Relaxed structures: Cs2TeBr4I2

In Cs2TeBr4I2, a fraction x of the Cs atoms was replaced by K. Every composition used one cell of 9 atoms with 2 of these sites, and the atoms and the lattice relaxed.

Cs2TeBr4I2 (I4/mmm), relaxed in optPBE-vdW (VASP):
{"group": "I4/mmm", "cell": {"a": 8.115, "c": 11.244}, "sites": [["Br", "8h", 0.2409, 0.2409, 0], ["Cs", "4d", 0, 0.5, 0.25], ["I", "4e", 0, 0, 0.265], ["Te", "2a", 0, 0, 0]]}

Cs2TeBr4I2 (I4/mmm), relaxed in LAK (VASP):
{"group": "I4/mmm", "cell": {"a": 8.094, "c": 11.201}, "sites": [["Br", "8h", 0.2408, 0.2408, 0], ["Cs", "4d", 0, 0.5, 0.25], ["I", "4e", 0, 0, 0.266], ["Te", "2a", 0, 0, 0]]}

Cs2TeBr4I2 (I4/mmm), relaxed in LDA (CP2K):
{"group": "I4/mmm", "cell": {"a": 7.766, "c": 10.803}, "sites": [["Br", "8h", 0.248, 0.248, 0], ["Cs", "4d", 0, 0.5, 0.25], ["I", "4e", 0, 0, 0.2707], ["Te", "2a", 0, 0, 0]]}

CsKTeBr4I2 (I-4m2), unstable to distortion according to a learned potential, relaxed in PBEsol (our DFT code):
{"group": "I-4m2", "cell": {"a": 7.801, "c": 11.069}, "sites": [["Br", "8g", 0.2454, 0.2454, 0], ["Cs", "2d", 0, 0.5, 0.75], ["I", "4e", 0, 0, 0.2639], ["K", "2c", 0, 0.5, 0.25], ["Te", "2a", 0, 0, 0]]}

CsKTeBr4I2 (I-4m2), unstable to distortion according to a learned potential, relaxed in optPBE-vdW (VASP):
{"group": "I-4m2", "cell": {"a": 7.938, "c": 11.37}, "sites": [["Br", "8g", 0.2455, 0.2455, 0], ["Cs", "2d", 0, 0.5, 0.75], ["I", "4e", 0, 0, 0.2617], ["K", "2c", 0, 0.5, 0.25], ["Te", "2a", 0, 0, 0]]}

CsKTeBr4I2 (I-4m2), unstable to distortion according to a learned potential, relaxed in LAK (VASP):
{"group": "I-4m2", "cell": {"a": 7.911, "c": 11.381}, "sites": [["Br", "8g", 0.2457, 0.2457, 0], ["Cs", "2d", 0, 0.5, 0.75], ["I", "4e", 0, 0, 0.2614], ["K", "2c", 0, 0.5, 0.25], ["Te", "2a", 0, 0, 0]]}

CsKTeBr4I2 (I-4m2), unstable to distortion according to a learned potential, relaxed in HSE06 (VASP):
{"group": "I-4m2", "cell": {"a": 8.016, "c": 11.388}, "sites": [["Br", "8g", 0.2383, 0.2383, 0], ["Cs", "2d", 0, 0.5, 0.75], ["I", "4e", 0, 0, 0.2568], ["K", "2c", 0, 0.5, 0.25], ["Te", "2a", 0, 0, 0]]}

CsKTeBr4I2 (I-4m2), unstable to distortion according to a learned potential, relaxed in LDA (CP2K):
{"group": "I-4m2", "cell": {"a": 7.612, "c": 10.979}, "sites": [["Br", "8g", 0.2477, 0.2477, 0.5], ["Cs", "2d", 0, 0.5, 0.75], ["I", "4e", 0, 0, 0.2661], ["K", "2c", 0, 0.5, 0.25], ["Te", "2a", 0, 0, 0]]}

K2TeBr4I2 (I4/mmm), unstable to distortion according to a learned potential, relaxed in PBEsol (our DFT code):
{"group": "I4/mmm", "cell": {"a": 7.613, "c": 11.238}, "sites": [["Br", "8h", 0.2494, 0.2494, 0.5], ["I", "4e", 0, 0, 0.2598], ["K", "4d", 0, 0.5, 0.25], ["Te", "2a", 0, 0, 0]]}

K2TeBr4I2 (I4/mmm), unstable to distortion according to a learned potential, relaxed in HSE06 (VASP):
{"group": "I4/mmm", "cell": {"a": 7.798, "c": 11.488}, "sites": [["Br", "8h", 0.2443, 0.2443, 0], ["I", "4e", 0, 0, 0.2543], ["K", "4d", 0, 0.5, 0.25], ["Te", "2a", 0, 0, 0]]}

K2TeBr4I2 (I4/mmm), unstable to distortion according to a learned potential, relaxed in LDA (CP2K):
{"group": "I4/mmm", "cell": {"a": 7.431, "c": 11.187}, "sites": [["Br", "8h", 0.2428, 0.2428, 0.5], ["I", "4e", 0, 0, 0.261], ["K", "4d", 0, 0.5, 0.25], ["Te", "2a", 0, 0, 0]]}
